Relaxed structures: R-3 Ba2BiSbO6(11-20) on P41212 SiO2(100)

2 cells of Ba2BiSbO6(11-20) on 3 of SiO2(100), with [2-201] along [011]; the film is strained by +0.3% and −1.1% in the plane and +0.4% along its normal. The learned potential PET-MAD placed the film on the substrate, for up to three pairs of terminations. DFT then relaxed up to 6 Å on each side of the interface, with the rest of the substrate held and the rest of the film rigid, and the same atoms of each slab alone.

The interface (24 Ba, 12 Bi, 168 O, 12 Sb and 48 Si atoms), relaxed in r2SCAN+rVV10:
264
Lattice="4.9536 6.8552 0 -9.9073 6.8552 0 0 0 50.4" pbc="T T F"
O -3.817 3.572 6.66
O 1.137 3.572 6.66
O -3.817 10.427 6.66
O -4.325 6.293 7.139
O 0.629 6.293 7.139
O -4.325 13.148 7.139
O -6.868 5.474 7.219
O -1.915 5.474 7.219
O 3.039 5.474 7.219
Si -3.462 4.84 7.423
Si 1.492 4.84 7.423
Si -3.462 11.696 7.423
Si -5.82 6.593 7.465
Si -0.867 6.593 7.465
Si 4.087 6.593 7.465
O -1.288 1.179 7.931
O -6.242 8.034 7.931
O -1.288 8.034 7.931
O -3.611 4.765 9.08
O 1.343 4.765 9.08
O -3.611 11.62 9.08
Si -1.517 1.758 9.456
Si -6.471 8.613 9.456
Si -1.517 8.613 9.456
O -3.048 2.177 9.652
O -0.561 3.012 9.739
O -8.001 9.032 9.652
O -3.048 9.032 9.652
O -5.515 9.867 9.739
O -0.561 9.867 9.739
Si -3.976 3.47 9.962
Si 0.978 3.47 9.962
Si -3.976 10.325 9.962
O -6.112 7.317 10.364
O -1.158 7.317 10.364
O 3.796 7.317 10.364
O -3.779 3.877 11.512
O 1.174 3.877 11.512
O -3.779 10.733 11.512
Si -5.918 6.855 11.907
Si -0.964 6.855 11.907
Si 3.989 6.855 11.907
O -4.385 6.405 12.117
O 0.569 6.405 12.117
O -4.385 13.261 12.117
O -6.862 5.591 12.245
O -1.908 5.591 12.245
O 3.046 5.591 12.245
Si -3.441 5.141 12.455
Si 1.512 5.141 12.455
Si -3.441 11.997 12.455
O -1.303 1.264 12.851
O -6.256 8.119 12.851
O -1.303 8.119 12.851
O -3.651 4.691 13.988
O 1.302 4.691 13.988
O -3.651 11.547 13.988
Si -1.512 1.714 14.384
Si -6.466 8.569 14.384
Si -1.513 8.569 14.384
O -3.046 2.164 14.594
O -7.999 9.019 14.594
O -3.046 9.019 14.594
O -0.569 2.978 14.722
O -5.523 9.833 14.722
O -0.569 9.833 14.722
Si -3.989 3.428 14.932
Si 0.964 3.428 14.932
Si -3.989 10.283 14.932
O -6.128 7.305 15.327
O -1.174 7.305 15.327
O 3.779 7.305 15.327
O -3.779 3.877 16.465
O 1.174 3.877 16.465
O -3.779 10.733 16.465
Si -5.918 6.855 16.861
Si -0.964 6.855 16.861
Si 3.989 6.855 16.861
O -4.385 6.405 17.071
O 0.569 6.405 17.071
O -4.385 13.261 17.071
O -6.862 5.591 17.199
O -1.908 5.591 17.199
O 3.046 5.591 17.199
Si -3.441 5.141 17.409
Si 1.512 5.141 17.409
Si -3.441 11.997 17.409
O -1.303 1.264 17.804
O -6.256 8.119 17.804
O -1.303 8.119 17.804
O -3.651 4.691 18.942
O 1.302 4.691 18.942
O -3.651 11.547 18.942
Si -1.512 1.714 19.337
Si -6.466 8.569 19.337
Si -1.513 8.569 19.337
O -3.046 2.164 19.548
O -7.999 9.019 19.548
O -3.046 9.019 19.548
O -0.569 2.978 19.676
O -5.523 9.833 19.676
O -0.569 9.833 19.676
Si -3.989 3.428 19.886
Si 0.964 3.428 19.886
Si -3.989 10.283 19.886
O -6.057 7.332 20.283
O -1.206 7.261 20.258
O 3.723 7.427 20.416
O 1.185 3.779 21.437
O -3.853 3.893 21.421
O -3.644 10.769 21.387
O -9.172 6.442 21.691
Si -0.935 6.691 21.747
O 0.638 6.297 21.846
Si 4.116 6.734 21.806
Si -5.777 6.988 21.836
O 3.191 5.409 21.871
O -4.244 6.496 22.033
O -1.873 5.417 22.147
Si 1.65 5.101 22.222
O -6.703 5.705 22.179
Si -3.292 12.096 22.242
Si -3.458 5.128 22.376
O -6.055 8.329 22.704
O -1.236 7.847 22.794
O 3.861 7.516 23.196
O -2.979 2.262 23.795
O 1.584 4.777 23.808
O -3.651 11.847 23.785
O -3.895 4.667 23.899
O -3.103 9.279 23.85
O -0.377 3.009 24.101
Si -1.481 1.821 24.242
Si -1.793 8.387 24.201
Si -6.15 8.72 24.292
O -7.744 9.1 24.546
Si -4.056 3.171 24.575
Si 1.09 3.464 24.626
O -0.61 9.479 24.615
O -5.391 10.158 24.734
Si -3.769 10.505 24.664
O -5.555 7.594 25.212
O -2.102 7.363 25.382
O -1.554 1.373 25.799
O -2.992 10.621 26.088
O -3.669 3.351 26.15
O 1.05 3.934 26.165
O -4.271 13.119 26.353
Ba 3.209 5.622 26.537
Ba -4.264 5.971 26.592
O 0.925 7.383 26.97
Sb -2.813 1.978 27.412
Bi -0.414 5.228 27.373
Ba 0.8 1.652 27.499
Ba -1.434 8.747 27.485
O -6.621 6.482 27.634
Bi -5.489 9.005 27.573
Sb -3.202 12.105 27.558
O -1.483 3.378 27.821
O -4.889 10.976 27.956
O 3.219 7.613 28.491
O -3.953 8.069 28.763
O -2.185 10.908 28.758
O 0.944 4.713 28.901
O 0.956 9.401 28.893
O -1.641 6.369 29.083
O -8.846 6.232 29.153
O -6.869 9.413 29.152
O -4.177 5.537 30.091
O 0.596 2.146 30.206
Sb 1.875 3.624 30.42
Ba -6.696 7.004 30.43
Ba 0.798 7.046 30.41
Bi 4.434 7.019 30.394
Sb -3.011 7.088 30.389
Bi -0.467 10.539 30.369
Ba -1.774 3.696 30.472
Ba -4.23 10.508 30.506
O 3.077 5.145 30.66
O -1.847 8.659 30.669
O 0.546 4.401 31.67
O -4.408 7.829 31.67
O -3.926 2.864 31.916
O -8.88 6.291 31.916
O -2.135 6.199 31.959
O -7.089 9.626 31.959
O -1.652 1.23 32.205
O -6.605 4.658 32.205
O 0.794 7.211 33.154
O -4.159 10.639 33.154
Ba 0.69 1.947 33.461
Ba -4.264 5.375 33.461
Bi -0.554 5.387 33.459
Ba 3.155 5.401 33.458
Bi -5.508 8.815 33.459
Ba -1.798 8.829 33.458
Sb 1.923 8.815 33.459
Sb -3.03 12.242 33.459
O -1.899 3.562 33.761
O -6.852 6.99 33.761
O 0.546 9.542 34.714
O -4.408 12.97 34.714
O 1.028 4.577 34.96
O 2.819 7.912 35.002
O -3.926 8.005 34.96
O -2.135 11.34 35.002
O -1.651 6.372 35.249
O -6.605 9.799 35.249
O 0.794 2.07 36.197
O -4.159 5.497 36.197
Ba -1.798 3.687 36.501
Sb 1.923 3.673 36.503
Ba -6.752 7.115 36.501
Sb -3.03 7.101 36.503
Ba 0.69 7.089 36.504
Bi 4.4 7.101 36.502
Ba -4.264 10.516 36.504
Bi -0.554 10.529 36.502
O 3.055 5.276 36.805
O -1.899 8.704 36.805
O 0.546 4.401 37.757
O -4.408 7.829 37.757
O -3.926 2.864 38.003
O -2.135 6.199 38.046
O -8.88 6.291 38.003
O -7.089 9.626 38.046
O -1.652 1.23 38.292
O -6.605 4.658 38.292
O 0.839 7.216 39.321
O -4.115 10.644 39.321
Bi -0.632 5.439 39.523
Bi -5.586 8.866 39.523
Ba 0.616 1.881 39.598
Ba -4.338 5.308 39.598
Ba 3.24 5.539 39.576
Sb 1.956 8.838 39.571
Ba -1.713 8.967 39.576
Sb -2.997 12.265 39.571
O -1.868 3.605 39.788
O -6.822 7.032 39.788
O -2.23 6.637 40.793
O -7.184 10.065 40.793
O 3.137 7.892 40.948
O 0.707 9.543 40.897
O -1.817 11.32 40.948
O -4.247 12.97 40.897
O 0.328 4.843 41.798
O -4.626 8.271 41.798
O 0.57 2.23 42.393
Sb 1.833 3.763 42.437
O -4.384 5.657 42.393
Sb -3.121 7.191 42.437
O 2.841 5.468 42.5
O -2.113 8.896 42.5
Ba -2.078 3.877 42.601
Ba -7.032 7.305 42.601
Ba 0.412 7.347 42.651
Ba -4.541 10.775 42.651
Bi 3.98 7.381 42.872
Bi -0.974 10.809 42.872
O -1.937 6.343 43.657
O 2.481 8.451 43.727
O -6.891 9.771 43.657
O -2.472 11.879 43.727

The strained slab of R-3 Ba2BiSbO6(11-20) alone (24 Ba, 12 Bi, 72 O and 12 Sb atoms), relaxed in r2SCAN+rVV10:
120
Lattice="4.9536 6.8552 0 -9.9073 6.8552 0 0 0 30.72" pbc="T T F"
O 1.366 4.033 6.63
O -3.588 7.461 6.63
O 0.85 9.556 6.673
O -4.104 12.983 6.673
Bi -0.134 5.103 7.476
Bi -5.087 8.53 7.476
Ba 0.981 1.749 7.747
Ba 3.442 5.136 7.709
Ba -3.972 5.176 7.747
Ba -1.512 8.563 7.709
O 0.989 7.027 7.874
Sb 2.012 8.724 7.913
O -3.965 10.454 7.874
Sb -2.942 12.152 7.913
O -1.696 3.417 7.97
O -6.649 6.845 7.97
O 3.526 7.65 8.522
O -1.428 11.078 8.522
O 0.714 4.577 9.386
O -4.24 8.005 9.386
O -1.816 6.352 9.454
O 1.102 9.29 9.545
O -6.769 9.78 9.454
O -3.852 12.718 9.545
O 0.759 2.018 10.566
O -4.195 5.445 10.566
Ba -1.718 3.743 10.744
Ba -6.672 7.17 10.744
Sb 1.889 3.643 10.775
Ba 0.609 6.94 10.767
Bi 4.49 7.045 10.827
Sb -3.065 7.071 10.775
Ba -4.345 10.368 10.767
Bi -0.464 10.473 10.827
O 3.012 5.263 11.005
O -1.942 8.691 11.005
O 0.544 4.397 12.05
O -4.409 7.825 12.05
O -3.928 2.86 12.296
O -2.137 6.195 12.338
O -8.882 6.287 12.296
O -7.09 9.623 12.338
O -1.653 1.227 12.585
O -6.607 4.654 12.585
O 0.793 7.208 13.533
O -4.161 10.635 13.533
Ba 0.688 1.944 13.84
Ba -4.266 5.371 13.84
Bi -0.556 5.384 13.838
Ba 3.154 5.397 13.837
Bi -5.509 8.811 13.838
Ba -1.8 8.825 13.837
Sb 1.922 8.811 13.838
Sb -3.032 12.239 13.838
O -1.9 3.558 14.141
O -6.854 6.986 14.141
O 0.544 9.539 15.093
O -4.409 12.966 15.093
O 1.026 4.574 15.339
O -3.928 8.001 15.339
O 2.817 7.909 15.382
O -2.137 11.336 15.382
O -1.653 6.368 15.628
O -6.607 9.796 15.628
O 0.793 2.066 16.576
O -4.161 5.494 16.576
Ba -1.8 3.683 16.881
Sb 1.922 3.669 16.882
Ba -6.754 7.111 16.881
Sb -3.032 7.097 16.882
Ba 0.688 7.085 16.884
Bi 4.398 7.097 16.882
Ba -4.266 10.513 16.884
Bi -0.556 10.525 16.882
O 3.053 5.272 17.184
O -1.9 8.7 17.184
O 0.544 4.397 18.137
O -4.409 7.825 18.137
O -3.928 2.86 18.382
O -2.137 6.195 18.425
O -8.882 6.287 18.382
O -7.09 9.623 18.425
O -1.653 1.227 18.672
O -6.607 4.654 18.672
O 0.837 7.213 19.7
O -4.117 10.64 19.7
Bi -0.634 5.435 19.903
Sb 1.955 8.834 19.95
Bi -5.587 8.863 19.903
Sb -2.999 12.262 19.95
Ba 0.614 1.877 19.977
Ba -4.34 5.304 19.977
Ba 3.239 5.536 19.955
Ba -1.715 8.963 19.955
O -1.869 3.601 20.168
O -6.823 7.029 20.168
O -2.232 6.634 21.172
O -7.185 10.061 21.172
O 3.135 7.888 21.328
O 0.705 9.539 21.277
O -1.819 11.316 21.328
O -4.249 12.966 21.277
O 0.326 4.839 22.177
O -4.628 8.267 22.177
O 0.568 2.226 22.772
Sb 1.831 3.759 22.816
O -4.386 5.654 22.772
Sb -3.122 7.187 22.816
O 2.839 5.465 22.879
O -2.115 8.892 22.879
Ba -2.08 3.874 22.98
Ba -7.033 7.301 22.98
Ba 0.411 7.343 23.03
Ba -4.543 10.771 23.03
Bi 3.978 7.378 23.252
Bi -0.975 10.805 23.252
O -1.939 6.34 24.037
O -6.892 9.767 24.037
O 2.479 8.447 24.107
O -2.474 11.875 24.107

The interface (24 Ba, 12 Bi, 168 O, 12 Sb and 48 Si atoms), relaxed in r2SCAN+rVV10:
264
Lattice="4.9536 6.8552 0 -9.9073 6.8552 0 0 0 50.4" pbc="T T F"
O -3.817 3.572 6.707
O 1.137 3.572 6.707
O -3.817 10.427 6.707
O -4.325 6.293 7.186
O 0.629 6.293 7.186
O -4.325 13.148 7.186
O -6.868 5.474 7.266
O -1.915 5.474 7.266
O 3.039 5.474 7.266
Si -3.462 4.84 7.469
Si 1.492 4.84 7.469
Si -5.82 6.593 7.511
Si -0.867 6.593 7.511
Si 4.087 6.593 7.511
Si -3.462 11.696 7.469
O -1.288 1.179 7.977
O -6.242 8.034 7.977
O -1.288 8.034 7.977
O -3.611 4.765 9.126
O 1.343 4.765 9.126
O -3.611 11.62 9.126
Si -1.517 1.758 9.502
Si -6.471 8.613 9.502
Si -1.517 8.613 9.502
O -3.048 2.177 9.699
O -8.001 9.032 9.699
O -3.048 9.032 9.699
O -0.561 3.012 9.786
O -5.515 9.867 9.786
O -0.561 9.867 9.786
Si -3.976 3.47 10.008
Si 0.978 3.47 10.008
Si -3.976 10.325 10.008
O -6.112 7.317 10.411
O -1.158 7.317 10.411
O 3.796 7.317 10.411
O -3.779 3.877 11.558
O 1.174 3.877 11.558
O -3.779 10.733 11.558
Si -5.918 6.855 11.954
Si -0.964 6.855 11.954
Si 3.989 6.855 11.954
O -4.385 6.405 12.164
O 0.569 6.405 12.164
O -4.385 13.261 12.164
O -6.862 5.591 12.292
O -1.908 5.591 12.292
O 3.046 5.591 12.292
Si -3.441 5.141 12.502
Si 1.512 5.141 12.502
Si -3.441 11.997 12.502
O -1.303 1.264 12.897
O -6.256 8.119 12.897
O -1.303 8.119 12.897
O -3.651 4.691 14.035
O 1.302 4.691 14.035
O -3.651 11.547 14.035
Si -1.512 1.714 14.431
Si -6.466 8.569 14.431
Si -1.513 8.569 14.431
O -3.046 2.164 14.64
O -7.999 9.019 14.64
O -3.046 9.019 14.64
O -0.569 2.978 14.769
O -5.523 9.833 14.769
O -0.569 9.833 14.769
Si -3.989 3.428 14.979
Si 0.964 3.428 14.979
Si -3.989 10.283 14.979
O -6.128 7.305 15.374
O -1.174 7.305 15.374
O 3.779 7.305 15.374
O -3.779 3.877 16.512
O 1.174 3.877 16.512
O -3.779 10.733 16.512
Si -5.918 6.855 16.907
Si -0.964 6.855 16.907
Si 3.989 6.855 16.907
O -4.385 6.405 17.117
O 0.569 6.405 17.117
O -4.385 13.261 17.117
O -6.862 5.591 17.245
O -1.908 5.591 17.245
O 3.046 5.591 17.245
Si -3.441 5.141 17.455
Si 1.512 5.141 17.455
Si -3.441 11.997 17.455
O -1.303 1.264 17.851
O -6.256 8.119 17.851
O -1.303 8.119 17.851
O -3.651 4.691 18.989
O 1.302 4.691 18.989
O -3.651 11.547 18.989
Si -1.512 1.714 19.384
Si -6.466 8.569 19.384
Si -1.513 8.569 19.384
O -3.046 2.164 19.594
O -7.999 9.019 19.594
O -3.046 9.019 19.594
O -0.569 2.978 19.722
O -5.523 9.833 19.722
O -0.569 9.833 19.722
Si -3.989 3.428 19.932
Si 0.964 3.428 19.932
Si -3.989 10.283 19.932
O -6.089 7.299 20.29
O -1.262 7.282 20.328
O 3.817 7.464 20.495
O 1.266 3.748 21.48
O -3.842 3.913 21.466
O -3.741 10.744 21.455
O 0.662 6.238 21.664
Si -0.886 6.678 21.77
Si -5.868 6.894 21.831
Si 4.149 6.814 21.934
O 3.218 5.494 21.978
O -9.155 6.42 21.982
O -4.301 6.527 22.041
O -6.692 5.533 22.104
Si 1.676 5.12 22.208
O -1.899 5.478 22.212
Si -3.485 5.181 22.397
Si -3.282 11.999 22.358
O -6.379 8.118 22.749
O -0.926 7.778 22.922
O -1.082 0.852 23.262
O -3.081 8.983 23.697
O 1.488 4.903 23.79
O -3.01 2.372 23.922
O -3.942 4.771 23.933
O -3.42 11.599 23.916
Si -1.69 8.325 24.223
Si -6.336 8.681 24.276
O -5.47 10.083 24.318
Si -1.504 1.943 24.372
O -0.437 3.177 24.365
Si -3.849 10.157 24.524
Si -4.122 3.298 24.624
O -0.683 9.596 24.637
Si 1.074 3.671 24.733
O -7.855 9.221 24.68
O -5.662 7.666 25.281
O -1.896 7.343 25.471
O -1.639 1.472 25.929
O -3.45 9.984 26.071
O -3.813 3.506 26.22
O 1.176 4.3 26.227
O -9.114 6.614 26.53
Ba -4.271 6.186 26.698
Ba 3.314 5.866 27.225
Bi -0.377 5.671 27.316
O 0.996 7.691 27.432
Ba -1.387 9.104 27.438
Sb -2.734 2.354 27.495
Bi -5.237 9.438 27.47
Ba 0.914 2.128 27.613
O -1.458 3.819 27.649
Sb -7.923 5.846 27.769
O -6.642 7.341 27.829
O -6.423 4.699 28.194
O -4.388 11.305 28.153
O -1.533 1.33 28.64
O -1.856 6.68 28.882
O -6.89 10.126 28.922
O -3.776 3.085 29.04
O -4.094 8.414 29.004
O 0.735 5.065 29.112
O -8.561 6.545 29.475
O 3.213 5.762 30.225
O -1.672 9.168 30.245
Bi -5.318 4.127 30.385
Ba -1.613 4.182 30.424
Sb 2.085 4.177 30.42
Ba 0.859 7.519 30.403
Sb -2.824 7.569 30.401
Bi -0.404 0.656 30.52
Ba -6.45 7.67 30.476
O 0.874 2.643 30.62
Ba -4.131 10.963 30.642
O -4.03 6.034 30.673
O -1.517 6.832 31.7
O -6.471 10.26 31.7
O -1.999 1.514 31.945
O -6.952 4.942 31.945
O 1.164 5.034 31.988
O -3.79 8.462 31.988
O -4.273 3.147 32.234
O -9.227 6.575 32.234
O -1.766 4.022 33.183
O -6.719 7.449 33.183
Sb -2.894 2.418 33.488
Ba 0.827 2.404 33.487
Sb -7.848 5.846 33.488
Ba -4.126 5.832 33.487
Bi -0.417 5.846 33.488
Ba 3.293 5.858 33.49
Bi -5.371 9.273 33.488
Ba -1.661 9.286 33.49
O 0.927 7.671 33.791
O -4.026 11.098 33.791
O -1.517 1.69 34.743
O -6.471 5.118 34.743
O -3.79 3.321 35.031
O -8.743 6.748 35.031
O -1.999 6.656 34.989
O -6.952 10.083 34.989
O 0.68 4.861 35.278
O -4.273 8.289 35.278
O 3.188 5.736 36.226
O -1.765 9.163 36.226
Bi -0.417 0.704 36.532
Bi -5.371 4.132 36.532
Ba -1.661 4.144 36.533
Sb 2.059 4.132 36.532
Ba 0.827 7.546 36.53
Ba -6.615 7.572 36.533
Sb -2.894 7.56 36.532
Ba -4.126 10.973 36.53
O 0.927 2.529 36.834
O -4.026 5.957 36.834
O -1.517 6.832 37.787
O -6.471 10.26 37.787
O -1.999 1.514 38.032
O -6.952 4.942 38.032
O 1.164 5.034 38.075
O -3.79 8.462 38.075
O -4.273 3.147 38.321
O -9.227 6.575 38.321
O -1.727 3.966 39.307
O -6.681 7.394 39.307
Ba 3.315 5.929 39.55
Ba -1.639 9.357 39.55
Ba 0.729 2.293 39.571
Sb -2.916 2.402 39.603
Ba -4.224 5.721 39.571
Sb -7.87 5.83 39.603
Bi -0.447 5.861 39.555
Bi -5.401 9.289 39.555
O 0.891 7.65 39.829
O -4.062 11.078 39.829
O -2.189 6.958 40.746
O -7.143 10.385 40.746
O -1.501 1.551 40.817
O -6.455 4.978 40.817
O -3.844 3.282 41.075
O -8.798 6.71 41.075
O 0.402 5.199 41.784
O -4.552 8.627 41.784
O 2.941 5.904 42.314
O -2.013 9.332 42.314
Sb 1.962 4.18 42.404
Sb -2.992 7.608 42.404
O 0.711 2.653 42.546
O -4.243 6.08 42.546
Ba 0.575 7.767 42.611
Ba -4.378 11.195 42.611
Ba -1.941 4.311 42.71
Ba -6.895 7.739 42.71
Bi -0.789 0.938 42.802
Bi -5.742 4.365 42.802
O -1.757 6.851 43.63
O -6.711 10.279 43.63
O -2.299 1.975 43.681
O -7.253 5.403 43.681

The strained slab of R-3 Ba2BiSbO6(11-20) alone (24 Ba, 12 Bi, 72 O and 12 Sb atoms), relaxed in r2SCAN+rVV10:
120
Lattice="4.9536 6.8552 0 -9.9073 6.8552 0 0 0 30.72" pbc="T T F"
O -3.998 3.116 6.731
O 1.475 4.561 6.711
O -8.952 6.544 6.731
O -3.479 7.988 6.711
Bi -0.037 5.601 7.577
Bi -4.991 9.029 7.577
Ba 1.113 2.226 7.685
Ba -3.841 5.654 7.686
Ba 3.56 5.629 7.767
Ba -1.394 9.056 7.767
O -1.551 3.901 7.869
O -6.504 7.328 7.87
Sb -2.792 2.363 7.981
Sb -7.746 5.79 7.981
O 1.159 7.509 8.069
O -3.795 10.937 8.069
O -1.24 1.334 8.585
O -6.194 4.761 8.585
O -1.916 6.699 9.301
O -6.87 10.127 9.301
O 0.686 4.994 9.548
O -4.267 8.421 9.548
O -3.612 3.022 9.628
O -8.566 6.45 9.628
O 3.233 5.758 10.56
O -1.721 9.186 10.56
Bi -0.377 0.674 10.829
Bi -5.33 4.102 10.829
Sb 2.093 4.142 10.771
Ba -1.553 4.245 10.802
Ba 0.814 7.465 10.822
Sb -2.86 7.569 10.771
Ba -6.506 7.673 10.801
Ba -4.14 10.893 10.822
O 0.905 2.574 11.047
O -4.048 6.002 11.047
O -1.511 6.826 12.049
O -6.464 10.253 12.049
O -1.992 1.508 12.295
O -6.946 4.936 12.295
O 1.171 5.028 12.338
O -3.783 8.456 12.338
O -4.267 3.141 12.584
O -9.22 6.569 12.584
O -1.759 4.016 13.532
O -6.713 7.443 13.532
Sb -2.888 2.412 13.838
Ba 0.834 2.398 13.836
Sb -7.842 5.84 13.838
Ba -4.12 5.826 13.836
Bi -0.411 5.839 13.838
Ba 3.299 5.852 13.839
Bi -5.364 9.267 13.838
Ba -1.654 9.279 13.839
O 0.934 7.665 14.14
O -4.02 11.092 14.14
O -1.511 1.684 15.093
O -6.464 5.112 15.093
O -1.992 6.649 15.338
O -6.946 10.077 15.338
O -3.783 3.314 15.381
O -8.737 6.742 15.381
O 0.687 4.855 15.627
O -4.267 8.283 15.627
O 3.195 5.729 16.576
O -1.759 9.157 16.576
Bi -0.411 0.698 16.881
Bi -5.364 4.126 16.881
Ba -1.654 4.138 16.883
Sb 2.066 4.126 16.881
Ba 0.834 7.54 16.88
Ba -6.608 7.566 16.883
Sb -2.888 7.554 16.881
Ba -4.12 10.967 16.88
O 0.934 2.523 17.184
O -4.02 5.951 17.184
O -1.511 6.826 18.136
O -6.464 10.253 18.136
O -1.992 1.508 18.382
O -6.946 4.936 18.382
O 1.171 5.028 18.424
O -3.783 8.456 18.424
O -4.267 3.141 18.671
O -9.22 6.569 18.671
O -1.721 3.96 19.656
O -6.674 7.387 19.656
Ba 0.736 2.287 19.92
Ba -4.218 5.715 19.92
Bi -0.441 5.855 19.905
Ba 3.321 5.923 19.899
Bi -5.395 9.283 19.905
Ba -1.632 9.35 19.899
Sb -2.91 2.396 19.953
Sb -7.863 5.824 19.953
O 0.898 7.644 20.178
O -4.056 11.071 20.178
O -2.183 6.951 21.096
O -7.137 10.379 21.096
O -1.495 1.545 21.167
O -6.448 4.972 21.167
O -3.838 3.276 21.425
O -8.791 6.703 21.425
O 0.409 5.193 22.133
O -4.545 8.621 22.133
O 2.947 5.898 22.664
O -2.006 9.326 22.664
Sb 1.968 4.174 22.753
Sb -2.986 7.602 22.753
O 0.717 2.647 22.895
O -4.236 6.074 22.895
Ba 0.582 7.761 22.96
Ba -4.372 11.188 22.96
Ba -1.935 4.305 23.06
Ba -6.888 7.733 23.06
Bi -0.782 0.931 23.152
Bi -5.736 4.359 23.152
O -2.293 1.969 24.031
O -7.246 5.396 24.031
O -1.75 6.845 23.98
O -6.704 10.273 23.98
